Relaxed crystal structures

VMoF6 (Fm-3m), relaxed in r2SCAN+U:
{"group": "Fm-3m", "cell": {"a": 7.98}, "sites": [["V", "4a", 0, 0, 0], ["Mo", "4b", 0.5, 0.5, 0.5], ["F", "24e", 0.2424, 0, 0]]}

NaVF6 (Fm-3m), relaxed in r2SCAN+U:
{"group": "Fm-3m", "cell": {"a": 8.106}, "sites": [["V", "4a", 0, 0, 0], ["Na", "4b", 0.5, 0.5, 0.5], ["F", "24e", 0.2195, 0, 0]]}

NaVF6 (R-3), no spin, relaxed in r2SCAN+U:
{"group": "R-3", "cell": {"a": 5.246, "c": 14.33}, "sites": [["V", "3a", 0, 0, 0], ["Na", "3b", 0, 0, 0.5], ["F", "18f", 0.2641, 0.2884, 0.0719]]}

KZrVF6 (F-43m), relaxed in r2SCAN+U:
{"group": "F-43m", "cell": {"a": 8.377}, "sites": [["K", "4a", 0, 0, 0], ["V", "4c", 0.25, 0.25, 0.25], ["Zr", "4d", 0.75, 0.75, 0.75], ["F", "24g", 0.4972, 0.25, 0.25]]}
